Relaxed structures from a DFT study of these cases:
- a C vacancy near the interface of SiO2 on the polar faces of 4H-SiC
- a C vacancy with 4 N in place of 4 Si beside it near the interface of SiO2 on the polar faces of 4H-SiC

They can include metastable forms and reference structures, such as a clean host or a free molecule. Learned potentials proposed many of the starting structures, and made any amorphous part.

A periodic cell (C90H8N4O63Si116, charge +2, net moment 2 μB), relaxed in r2SCAN:
281
Lattice="11.0972 0 0 -0.4268 11.089 0 -0.8096 0.6209 25.9901" pbc="T T T"
C 4.048 4.659 0.521
C 3.157 7.653 0.649
C 4.926 1.655 0.663
C 6.145 6.891 0.724
C 8.265 9.056 0.727
C 10.837 0.14 0.789
C 7.949 1.069 0.761
C 1.871 2.407 0.785
C 10 3.077 0.816
C 7.022 3.92 0.804
C 0.96 5.328 0.756
C 9.175 6.097 0.843
C 0.171 8.317 0.836
C 5.293 9.842 0.807
C 2.304 10.589 0.784
Si 3.616 2.922 1.235
Si 2.743 5.879 1.183
Si 5.724 5.159 1.306
Si 4.864 8.112 1.349
Si 7.023 10.349 1.285
Si 1.443 0.687 1.398
Si 6.584 2.203 1.361
Si 0.592 3.604 1.406
Si 8.727 4.346 1.412
Si 7.841 7.35 1.371
Si 1.885 8.847 1.363
Si 9.969 9.528 1.399
Si 4.022 11.07 1.375
Si 9.621 1.391 1.518
Si -0.235 6.613 1.462
C 3.608 2.925 3.181
C 5.715 5.144 3.221
C 2.74 5.871 3.159
C 4.865 8.104 3.246
C 7.021 10.341 3.218
C 1.452 0.695 3.292
C 6.582 2.183 3.26
C 0.607 3.631 3.301
C 8.725 4.386 3.297
C -0.23 6.599 3.326
C 7.862 7.349 3.267
C 1.893 8.834 3.266
C 9.987 9.551 3.294
C 4.022 11.067 3.267
C 9.587 1.414 3.365
Si 5.297 3.419 3.841
Si 2.331 4.151 3.832
Si 4.437 6.375 3.844
Si 6.161 0.46 3.871
Si 3.167 1.206 3.858
Si 8.284 2.661 3.91
Si 10.436 4.87 3.919
Si 7.425 5.625 3.876
Si 1.489 7.101 3.88
Si 9.57 7.832 3.913
Si 6.578 8.604 3.86
Si 3.594 9.339 3.885
Si 0.606 10.053 3.908
Si 8.709 10.777 3.926
Si 0.193 1.917 3.953
C 6.158 0.457 5.778
C 3.164 1.204 5.783
C 8.277 2.66 5.808
C 5.297 3.417 5.763
C 2.34 4.143 5.776
C 10.44 4.87 5.812
C 7.427 5.624 5.783
C 4.443 6.385 5.764
C 1.492 7.102 5.794
C 9.574 7.834 5.805
C 6.575 8.604 5.776
C 3.596 9.349 5.796
C 0.61 10.059 5.821
C 8.7 10.78 5.824
C 0.178 1.912 5.851
Si 3.614 2.907 6.336
Si 1.47 0.692 6.444
Si 9.542 1.416 6.43
Si 6.561 2.175 6.383
Si 0.635 3.642 6.412
Si 8.718 4.388 6.394
Si 5.709 5.15 6.377
Si 2.761 5.867 6.409
Si -0.223 6.606 6.398
Si 7.85 7.361 6.388
Si 4.871 8.117 6.404
Si 1.905 8.835 6.428
Si 9.993 9.558 6.429
Si 6.99 10.315 6.437
Si 4.03 11.076 6.389
C 4.491 0.206 8.316
C 9.496 1.419 8.327
C 6.349 2.156 8.318
N 3.738 2.782 8.262
C 0.699 3.624 8.302
C 8.716 4.36 8.278
C 5.681 5.137 8.279
C 2.772 5.801 8.319
C -0.213 6.609 8.279
C 7.838 7.366 8.271
C 4.857 8.157 8.313
C 1.936 8.853 8.333
C 9.994 9.571 8.322
C 1.497 0.707 8.373
C 6.969 10.334 8.369
C 4.882 1.691 8.512
Si 10.042 3.115 8.88
Si 6.948 3.902 8.866
Si 1.047 5.364 8.941
Si 9.146 6.146 8.854
Si 6.129 6.887 8.915
Si 0.199 8.344 8.933
Si 8.266 9.088 8.938
Si -0.687 11.301 8.948
Si 7.738 0.984 8.992
Si 1.989 2.408 8.991
Si 4.038 4.544 8.967
Si 3.189 7.573 8.954
Si 5.243 9.915 9.004
Si 2.413 10.601 9.003
N 7.045 4.076 10.585
C 10.043 3.11 10.732
C 9.154 6.155 10.703
C 1.032 5.361 10.84
C 6.111 6.82 10.8
C 3.176 7.531 10.848
C 0.182 8.331 10.817
C 8.234 9.092 10.833
C -0.601 11.313 10.827
C 2.092 2.531 10.922
C 3.95 4.417 10.904
C 2.543 10.503 10.94
C 7.798 1.032 10.995
C 5.114 9.859 10.968
Si 8.709 4.388 11.094
Si 1.607 0.709 11.436
Si 5.769 5.026 11.355
Si -0.267 6.588 11.421
Si 7.843 7.301 11.421
Si 10.008 9.575 11.434
Si 9.646 1.452 11.528
Si 0.608 3.648 11.479
Si 2.744 5.811 11.477
Si 4.858 8.038 11.511
Si 1.906 8.779 11.459
Si 6.913 10.263 11.525
N 3.408 3.078 11.568
N 3.96 10.683 11.618
C 6.895 1.727 11.83
C 8.702 4.306 12.815
C 3.524 2.931 13.15
C 1.462 0.661 13.25
C 6.655 2.08 13.17
C 5.829 5.022 13.201
C 3.989 10.871 13.172
C -0.304 6.521 13.315
C 7.882 7.244 13.31
C 1.856 8.754 13.317
C 10.005 9.553 13.292
C 0.543 3.617 13.405
C 2.769 5.835 13.364
C 4.91 7.998 13.437
C 7.009 10.232 13.376
C 9.6 1.437 13.475
Si 5.3 3.34 13.732
Si 3.171 1.121 13.778
Si 10.172 4.783 13.842
Si 7.619 5.406 13.803
Si 8.389 2.863 13.907
Si 4.547 6.228 13.908
Si 1.401 7.039 13.93
Si 9.582 7.801 13.873
Si 0.621 10.028 13.895
Si 5.674 11.404 13.893
Si 0.253 1.869 14.02
Si 2.225 4.177 14.015
Si 6.647 8.473 14.02
Si 3.531 9.141 14.047
Si 8.726 10.76 13.972
C 8.701 4.393 15.151
O 3.057 1.043 15.428
O 5.398 3.431 15.378
H 1.247 7.099 15.378
O 5.932 0.48 15.483
O 4.835 6.013 15.508
O 9.539 7.939 15.495
O 0.734 10.23 15.523
O 1.982 4.42 15.631
O 6.994 8.535 15.638
O 8.72 10.511 15.592
O 0.531 1.671 15.66
O 3.33 8.894 15.663
Si 1.663 0.557 16.18
H 8.692 4.431 16.236
Si 8.495 8.998 16.17
Si 5.182 4.694 16.406
Si 6.177 0.725 17.081
H 10.441 1.703 17.118
Si 2.426 5.039 17.083
O 2.518 6.652 17.063
Si 3.087 8.174 17.127
O 7.432 1.733 17.243
O 3.887 4.384 17.314
O 6.316 5.017 17.499
O 4.86 1.429 17.717
O 8.812 8.96 17.719
O 6.045 10.358 17.74
O 4.547 8.132 17.794
O 1.388 11.474 17.77
O 9.987 1.419 17.921
O 2.053 9.009 18.046
Si 8.592 2.093 18.337
O 1.533 4.522 18.321
O 8.762 3.716 18.441
O 8.988 6.441 18.633
Si 5.612 9.034 18.595
Si 8.44 7.945 18.924
Si 1.515 10.278 18.91
O 6.824 8.035 18.972
Si 4.546 2.161 19.144
Si 5.904 4.947 19.119
O 2.988 2.549 19.308
O 5.482 3.424 19.41
Si 8.726 5.027 19.407
H 4.86 5.902 19.473
O 0.08 10.049 19.606
O 8.123 1.428 19.737
Si 1.883 3.66 19.671
O 7.232 5.194 20.005
O 4.953 9.537 19.963
O 2.558 10.572 20.131
O 0.519 2.96 20.189
O 4.987 1.106 20.27
O 9.109 8.527 20.258
O 9.786 4.824 20.599
Si 4.099 10.705 20.659
Si -0.983 9.683 20.78
O 2.417 4.627 20.885
Si 8.644 1.136 21.242
Si -0.535 3.569 21.278
O 9.225 10.951 21.253
O 9.503 2.438 21.706
O 1.047 6.688 21.766
O -0.195 9.041 22.046
O 7.335 0.904 22.191
Si 1.628 5.228 22.18
O 4.528 10.623 22.22
O 0.377 4.204 22.483
Si 0.204 7.655 22.755
Si 5.611 11.509 23.06
O 9.969 6.832 23.226
O 2.508 5.476 23.522
O 5.189 1.555 23.813
O 1.149 7.938 24.05
O 8.817 4.502 24.136
O 9.745 2.067 24.342
O 4.157 3.722 24.261
O 5.061 6.025 24.33
O 3.932 8.225 24.296
O 6.675 8.267 24.309
O 6.154 10.677 24.328
O 2.605 1.628 24.398
O 2.377 10.154 24.363
O 8.703 10.402 24.36
O -0.014 11.275 24.358
Si 9.587 5.917 24.494
Si 3.672 5.19 24.613
Si 4.079 2.218 24.754
Si 5.31 7.544 24.838
Si 2.432 8.595 24.779
Si 7.309 9.695 24.855
Si 1.486 11.357 24.923
Si 9.617 11.66 24.905
Si 8.78 3.158 25.068
O -0.102 5.688 25.319
O 7.424 2.177 25.355
O 8.557 6.81 25.389
H 0.972 3.038 25.68
H 6.245 4.531 25.699
H -0.66 8.888 25.73
H 4.452 10.475 25.704

A periodic cell (C90H8N4O63Si116, net moment 2 μB), relaxed in r2SCAN:
281
Lattice="11.0972 0 0 -0.4268 11.089 0 -0.8096 0.6209 25.9901" pbc="T T T"
C 4.047 4.661 0.521
C 3.156 7.659 0.645
C 4.928 1.658 0.666
C 6.143 6.892 0.726
C 8.264 9.06 0.726
C 10.839 0.145 0.79
C 7.948 1.074 0.765
C 1.872 2.412 0.785
C 9.998 3.083 0.809
C 7.019 3.922 0.805
C 0.959 5.332 0.751
C 9.173 6.1 0.838
C 0.172 8.322 0.831
C 5.292 9.847 0.809
C 2.306 10.595 0.784
Si 2.741 5.885 1.189
Si 3.616 2.925 1.251
Si 5.722 5.159 1.319
Si 7.022 10.353 1.296
Si 1.448 0.694 1.41
Si 6.583 2.208 1.377
Si 0.59 3.609 1.407
Si 8.724 4.35 1.416
Si 7.84 7.352 1.376
Si 4.863 8.116 1.357
Si 1.885 8.852 1.369
Si 9.972 9.533 1.405
Si 4.023 11.075 1.39
Si 9.622 1.397 1.523
Si -0.236 6.617 1.462
C 2.737 5.88 3.146
C 3.605 2.932 3.185
C 5.71 5.141 3.225
C 4.865 8.106 3.244
C 7.024 10.342 3.218
C 1.459 0.703 3.295
C 6.58 2.185 3.267
C 0.6 3.638 3.287
C 8.72 4.387 3.291
C -0.232 6.604 3.317
C 7.862 7.349 3.262
C 1.895 8.842 3.261
C 9.99 9.555 3.29
C 4.024 11.073 3.273
C 9.59 1.418 3.362
Si 2.321 4.164 3.838
Si 6.165 0.46 3.886
Si 3.174 1.219 3.891
Si 8.285 2.661 3.922
Si 5.289 3.415 3.876
Si 10.431 4.875 3.92
Si 7.42 5.623 3.884
Si 4.433 6.375 3.852
Si 1.486 7.11 3.881
Si 9.569 7.836 3.916
Si 6.579 8.604 3.867
Si 3.597 9.343 3.896
Si 0.61 10.062 3.916
Si 8.713 10.781 3.933
Si 0.197 1.925 3.96
C 2.317 4.17 5.738
C 6.173 0.446 5.776
C 3.182 1.222 5.808
C 0.189 1.922 5.844
C 8.283 2.654 5.806
C 5.284 3.402 5.792
C 10.424 4.881 5.8
C 7.419 5.619 5.779
C 4.438 6.379 5.76
C 1.484 7.12 5.783
C 9.571 7.839 5.798
C 6.579 8.597 5.771
C 3.605 9.348 5.795
C 0.618 10.07 5.817
C 8.711 10.78 5.818
Si 9.561 1.414 6.438
Si 6.571 2.158 6.411
Si 3.572 2.951 6.422
Si 0.624 3.663 6.415
Si 8.709 4.383 6.402
Si 5.701 5.134 6.393
Si 2.745 5.881 6.412
Si -0.228 6.614 6.398
Si 7.85 7.352 6.392
Si 4.876 8.105 6.411
Si 1.91 8.848 6.435
Si 10.004 9.562 6.433
Si 7.005 10.305 6.448
Si 4.049 11.075 6.412
Si 1.49 0.705 6.458
N 3.428 3.079 8.183
C 9.565 1.397 8.319
C 6.494 2.055 8.328
C 0.623 3.656 8.296
C 8.69 4.346 8.273
C 5.662 5.096 8.278
C 2.741 5.878 8.314
C -0.225 6.622 8.27
C 7.842 7.343 8.265
C 4.88 8.097 8.308
C 1.949 8.883 8.33
C 10.018 9.57 8.316
C 4.17 11.165 8.32
C 1.541 0.733 8.367
C 7.012 10.294 8.361
C 5.271 1.33 8.742
Si -0.203 0.214 8.944
Si 10.024 3.118 8.876
Si 6.933 3.852 8.87
Si 3.961 4.565 8.93
Si 1.03 5.381 8.93
Si 9.142 6.129 8.85
Si 6.133 6.834 8.913
Si 3.186 7.593 8.948
Si 0.214 8.35 8.928
Si 8.292 9.062 8.938
Si 7.847 0.931 9.022
Si 1.968 2.488 8.95
Si 5.297 9.821 9.009
Si 2.461 10.623 9.001
N 7.042 4.076 10.575
C 10.041 3.11 10.726
C 9.157 6.143 10.696
C 1.031 5.366 10.831
C 6.117 6.805 10.797
C 3.183 7.539 10.842
C 0.191 8.326 10.809
C 8.249 9.076 10.827
C -0.573 11.309 10.818
C 2.075 2.547 10.903
C 3.939 4.432 10.885
C 2.555 10.504 10.93
C 7.858 0.998 10.997
C 5.137 9.834 10.962
Si 8.7 4.373 11.087
Si 5.761 5.01 11.339
Si 1.622 0.72 11.413
Si -0.266 6.586 11.409
Si 7.849 7.295 11.409
Si 1.913 8.786 11.444
Si 10.017 9.576 11.419
Si 9.644 1.443 11.512
Si 0.602 3.65 11.464
Si 2.746 5.817 11.462
Si 4.87 8.033 11.503
Si 6.93 10.292 11.506
N 3.38 3.107 11.555
N 3.957 10.635 11.613
C 6.773 1.62 11.78
C 8.704 4.305 12.807
C 3.529 2.934 13.129
C 1.474 0.663 13.237
C 6.683 2.067 13.183
C 5.829 5.013 13.193
C 4.001 10.867 13.154
C -0.298 6.521 13.303
C 7.887 7.241 13.302
C 1.865 8.755 13.307
C 10.014 9.552 13.283
C 0.546 3.62 13.398
C 2.771 5.837 13.355
C 4.918 7.99 13.432
C 7.02 10.225 13.367
C 9.615 1.436 13.468
Si 3.187 1.122 13.747
Si 5.328 3.309 13.704
Si 6.12 0.348 13.85
Si 10.171 4.78 13.832
Si 7.623 5.401 13.79
Si 8.367 2.847 13.885
Si 4.552 6.22 13.89
Si 1.406 7.041 13.912
Si 9.588 7.8 13.855
Si 0.631 10.031 13.873
Si 0.257 1.869 13.999
Si 2.235 4.171 13.991
Si 6.655 8.48 13.999
Si 3.545 9.148 14.026
Si 8.729 10.765 13.952
C 8.717 4.404 15.137
O 3.072 1.047 15.409
O 5.391 3.418 15.368
H 1.253 7.103 15.362
O 5.931 0.432 15.469
O 4.824 6.006 15.501
O 9.55 7.938 15.484
O 0.748 10.228 15.509
O 1.997 4.415 15.622
O 7 8.531 15.63
O 8.732 10.512 15.583
O 0.538 1.669 15.652
O 3.338 8.888 15.654
Si 1.678 0.56 16.147
Si 8.501 8.997 16.142
H 8.711 4.453 16.222
Si 5.183 4.681 16.377
Si 6.172 0.709 17.044
H 10.421 1.639 17.066
Si 2.438 5.032 17.062
O 2.521 6.646 17.071
Si 3.093 8.167 17.103
O 7.423 1.721 17.236
O 3.899 4.382 17.318
O 6.318 5.007 17.481
O 4.859 1.421 17.697
O 8.813 8.955 17.701
O 1.402 11.473 17.748
O 4.547 8.125 17.793
O 6.041 10.361 17.754
O 9.989 1.414 17.902
O 2.063 9 18.04
Si 8.591 2.08 18.312
O 1.547 4.518 18.312
O 8.761 3.702 18.437
O 8.99 6.433 18.624
Si 5.614 9.028 18.585
Si 8.444 7.942 18.899
Si 1.527 10.28 18.882
O 6.829 8.032 18.97
Si 4.554 2.152 19.12
Si 5.902 4.938 19.091
O 2.997 2.539 19.311
O 5.487 3.415 19.401
Si 8.72 5.018 19.39
H 4.861 5.891 19.459
O 0.093 10.054 19.594
O 8.136 1.419 19.724
Si 1.893 3.656 19.657
O 7.227 5.188 19.987
O 4.957 9.518 19.966
O 2.566 10.573 20.113
O 5.002 1.096 20.247
O 0.525 2.959 20.178
O 9.122 8.52 20.234
O 9.779 4.816 20.589
Si 4.107 10.7 20.641
Si -0.973 9.677 20.759
O 2.421 4.62 20.881
Si 8.649 1.128 21.227
O 9.229 10.94 21.242
Si -0.533 3.564 21.263
O 9.513 2.426 21.695
O 1.05 6.679 21.763
O -0.189 9.032 22.028
O 7.338 0.904 22.178
Si 1.632 5.218 22.176
O 4.529 10.631 22.207
O 0.376 4.198 22.471
Si 0.208 7.65 22.749
Si 5.611 11.513 23.052
O 9.97 6.831 23.219
O 2.508 5.462 23.52
O 5.188 1.558 23.805
O 1.157 7.94 24.038
O 8.82 4.501 24.126
O 9.738 2.068 24.339
O 4.166 3.725 24.263
O 5.053 6.033 24.324
O 3.932 8.236 24.294
O 6.67 8.273 24.311
O 6.157 10.68 24.315
O 2.612 1.631 24.396
O 2.369 10.158 24.358
O 8.704 10.407 24.36
O -0.012 11.287 24.357
Si 9.586 5.917 24.492
Si 3.671 5.189 24.623
Si 4.085 2.221 24.763
Si 5.306 7.548 24.846
Si 2.432 8.601 24.783
Si 7.309 9.701 24.86
Si 1.487 11.365 24.931
Si 9.618 11.665 24.913
Si 8.777 3.161 25.07
O -0.1 5.698 25.309
O 7.418 2.183 25.353
O 8.55 6.807 25.379
H 0.977 3.04 25.68
H 6.238 4.529 25.701
H -0.658 8.896 25.725
H 4.45 10.482 25.706

A periodic cell (C90H8N4O63Si116, charge +1, net moment 1 μB), relaxed in r2SCAN:
281
Lattice="11.0972 0 0 -0.4268 11.089 0 -0.8096 0.6209 25.9901" pbc="T T T"
C 4.053 4.652 0.517
C 3.162 7.648 0.641
C 4.931 1.649 0.66
C 0.965 5.322 0.748
C 6.149 6.882 0.72
C 8.271 9.049 0.72
C 10.844 0.135 0.784
C 7.953 1.063 0.757
C 1.877 2.402 0.78
C 10.003 3.072 0.805
C 7.025 3.913 0.799
C 9.179 6.09 0.834
C 0.177 8.311 0.827
C 5.297 9.837 0.803
C 2.31 10.584 0.778
Si 3.62 2.916 1.241
Si 2.747 5.875 1.182
Si 5.727 5.15 1.31
Si 4.869 8.106 1.348
Si 7.028 10.342 1.284
Si 1.452 0.683 1.4
Si 6.588 2.198 1.364
Si 0.595 3.598 1.401
Si 8.73 4.34 1.407
Si 7.846 7.342 1.369
Si 1.89 8.842 1.36
Si 9.977 9.522 1.396
Si 4.027 11.065 1.378
Si 9.627 1.386 1.514
Si -0.23 6.607 1.456
C 2.743 5.87 3.145
C 3.609 2.922 3.179
C 5.717 5.132 3.22
C 4.871 8.096 3.239
C 7.03 10.331 3.209
C 1.463 0.692 3.289
C 6.585 2.176 3.258
C 0.606 3.628 3.286
C 8.726 4.378 3.287
C -0.227 6.594 3.315
C 7.867 7.34 3.259
C 1.899 8.831 3.256
C 9.995 9.544 3.287
C 4.028 11.062 3.264
C 9.595 1.408 3.357
Si 2.327 4.153 3.831
Si 4.439 6.365 3.844
Si 6.17 0.45 3.867
Si 3.178 1.208 3.877
Si 8.29 2.653 3.909
Si 5.294 3.407 3.861
Si 10.436 4.865 3.913
Si 7.426 5.614 3.875
Si 1.492 7.099 3.874
Si 9.575 7.826 3.908
Si 6.584 8.595 3.856
Si 3.601 9.332 3.884
Si 0.615 10.051 3.907
Si 8.717 10.771 3.921
Si 0.202 1.914 3.951
C 2.325 4.157 5.74
C 6.18 0.435 5.759
C 3.185 1.211 5.798
C 0.193 1.91 5.842
C 8.286 2.647 5.798
C 5.289 3.395 5.78
C 10.43 4.87 5.8
C 7.425 5.61 5.776
C 4.445 6.371 5.759
C 1.489 7.109 5.782
C 9.576 7.829 5.796
C 6.584 8.589 5.768
C 3.608 9.34 5.787
C 0.622 10.059 5.814
C 8.714 10.771 5.814
Si 1.495 0.693 6.447
Si 9.562 1.407 6.42
Si 6.57 2.145 6.386
Si 3.581 2.936 6.41
Si 0.63 3.651 6.407
Si 8.713 4.374 6.392
Si 5.708 5.124 6.383
Si 2.752 5.869 6.405
Si -0.223 6.603 6.39
Si 7.855 7.344 6.382
Si 4.878 8.099 6.398
Si 1.915 8.838 6.426
Si 10.008 9.552 6.423
Si 7.007 10.297 6.432
Si 4.058 11.069 6.391
N 3.466 3.037 8.188
C 9.552 1.395 8.313
C 6.45 2.05 8.302
C 0.636 3.641 8.295
C 8.694 4.338 8.274
C 5.672 5.086 8.278
C 2.751 5.86 8.313
C -0.22 6.612 8.268
C 7.845 7.338 8.263
C 4.878 8.104 8.305
C 1.953 8.873 8.33
C 10.019 9.562 8.313
C 4.17 11.196 8.298
C 1.546 0.719 8.367
C 7.01 10.291 8.365
Si 9.146 6.123 8.842
C 5.296 1.296 8.872
Si 1.984 2.47 8.946
Si 10.031 3.112 8.868
Si 6.939 3.837 8.872
Si 3.972 4.545 8.925
Si 1.037 5.37 8.925
Si 6.137 6.832 8.905
Si 3.187 7.58 8.942
Si 0.218 8.341 8.922
Si 8.296 9.055 8.927
Si -0.632 11.292 8.935
Si 7.833 0.931 8.99
Si 5.292 9.829 9.006
Si 2.472 10.61 9.004
N 7.04 4.042 10.589
C 10.041 3.097 10.723
C 9.158 6.136 10.693
C 1.032 5.356 10.83
C 6.12 6.795 10.792
C 3.184 7.528 10.841
C 0.194 8.319 10.808
C 8.252 9.071 10.824
C -0.577 11.3 10.817
C 2.083 2.535 10.904
C 3.941 4.42 10.886
C 2.567 10.501 10.936
C 7.837 1.006 10.986
C 5.136 9.826 10.967
Si 8.706 4.368 11.083
Si 5.758 5.003 11.335
Si 1.629 0.714 11.414
Si -0.262 6.576 11.408
Si 7.849 7.281 11.408
Si 1.918 8.776 11.445
Si 10.023 9.564 11.42
Si 9.667 1.437 11.516
Si 0.609 3.64 11.461
Si 2.746 5.805 11.462
Si 4.868 8.015 11.503
Si 6.931 10.246 11.511
N 3.385 3.094 11.56
N 3.974 10.632 11.624
C 6.904 1.703 11.791
C 8.706 4.295 12.804
C 6.661 2.06 13.14
C 3.524 2.925 13.131
C 1.474 0.653 13.237
C 5.831 5.007 13.187
C 4.003 10.853 13.163
C -0.299 6.511 13.306
C 7.889 7.23 13.302
C 1.866 8.745 13.307
C 10.015 9.542 13.283
C 0.545 3.609 13.396
C 2.771 5.827 13.356
C 4.919 7.98 13.433
C 7.022 10.217 13.367
C 9.613 1.425 13.468
Si 5.306 3.321 13.704
Si 3.183 1.112 13.759
Si 10.175 4.771 13.831
Si 7.62 5.391 13.789
Si 8.392 2.846 13.887
Si 4.55 6.211 13.895
Si 1.407 7.03 13.918
Si 9.589 7.789 13.859
Si 0.633 10.02 13.878
Si 5.688 11.395 13.872
Si 0.264 1.861 14.006
Si 2.229 4.167 13.999
Si 6.655 8.46 14.007
Si 3.541 9.128 14.035
Si 8.737 10.749 13.958
C 8.703 4.379 15.138
O 3.073 1.031 15.414
O 5.403 3.405 15.357
H 1.252 7.095 15.367
O 5.949 0.467 15.47
O 4.836 5.99 15.498
O 9.548 7.928 15.485
O 0.745 10.22 15.511
O 1.985 4.41 15.622
O 7.002 8.525 15.63
O 8.731 10.501 15.583
O 0.544 1.661 15.652
O 3.339 8.88 15.656
Si 1.677 0.547 16.16
H 8.692 4.414 16.223
Si 8.504 8.987 16.153
Si 5.188 4.666 16.382
Si 6.185 0.715 17.062
H 10.444 1.671 17.092
Si 2.437 5.022 17.067
O 2.531 6.636 17.063
Si 3.097 8.158 17.114
O 7.44 1.722 17.237
O 3.896 4.36 17.302
O 6.322 4.988 17.479
O 4.869 1.424 17.7
O 8.821 8.95 17.706
O 6.047 10.352 17.736
O 4.555 8.121 17.788
O 1.404 11.461 17.755
O 9.999 1.409 17.908
O 2.063 8.991 18.04
Si 8.603 2.08 18.324
O 1.547 4.511 18.313
O 8.773 3.703 18.433
O 8.996 6.43 18.623
Si 5.62 9.024 18.584
Si 8.449 7.936 18.908
Si 1.527 10.267 18.893
O 6.834 8.027 18.962
Si 4.553 2.149 19.129
Si 5.909 4.932 19.096
O 2.995 2.533 19.305
O 5.485 3.413 19.406
Si 8.731 5.016 19.395
H 4.868 5.891 19.446
O 0.092 10.042 19.596
O 8.137 1.417 19.727
Si 1.893 3.65 19.662
O 7.235 5.183 19.986
O 4.963 9.521 19.958
O 2.569 10.56 20.118
O 0.525 2.953 20.179
O 9.121 8.517 20.242
O 5 1.091 20.25
O 9.788 4.813 20.592
Si 4.11 10.693 20.647
Si -0.972 9.672 20.768
O 2.425 4.615 20.879
Si 8.652 1.124 21.233
O 9.233 10.938 21.242
Si -0.528 3.559 21.269
O 9.513 2.425 21.696
O 1.054 6.675 21.758
O -0.185 9.028 22.033
O 7.341 0.896 22.179
Si 1.637 5.216 22.175
O 4.536 10.618 22.208
O 0.384 4.193 22.473
Si 0.212 7.643 22.749
Si 5.617 11.503 23.055
O 9.975 6.822 23.216
O 2.515 5.462 23.516
O 5.192 1.549 23.804
O 1.161 7.93 24.038
O 8.825 4.493 24.123
O 9.745 2.058 24.334
O 4.166 3.715 24.256
O 5.062 6.021 24.321
O 3.938 8.223 24.289
O 6.677 8.262 24.304
O 6.162 10.671 24.317
O 2.614 1.621 24.39
O 2.377 10.148 24.353
O 8.709 10.396 24.354
O -0.008 11.274 24.351
Si 9.591 5.908 24.488
Si 3.677 5.181 24.615
Si 4.086 2.212 24.755
Si 5.314 7.538 24.838
Si 2.438 8.591 24.776
Si 7.316 9.689 24.853
Si 1.492 11.353 24.922
Si 9.624 11.654 24.904
Si 8.783 3.151 25.063
O 7.425 2.172 25.348
O -0.095 5.686 25.307
O 8.557 6.799 25.377
H 0.981 3.031 25.675
H 6.245 4.522 25.694
H -0.654 8.884 25.721
H 4.455 10.47 25.7
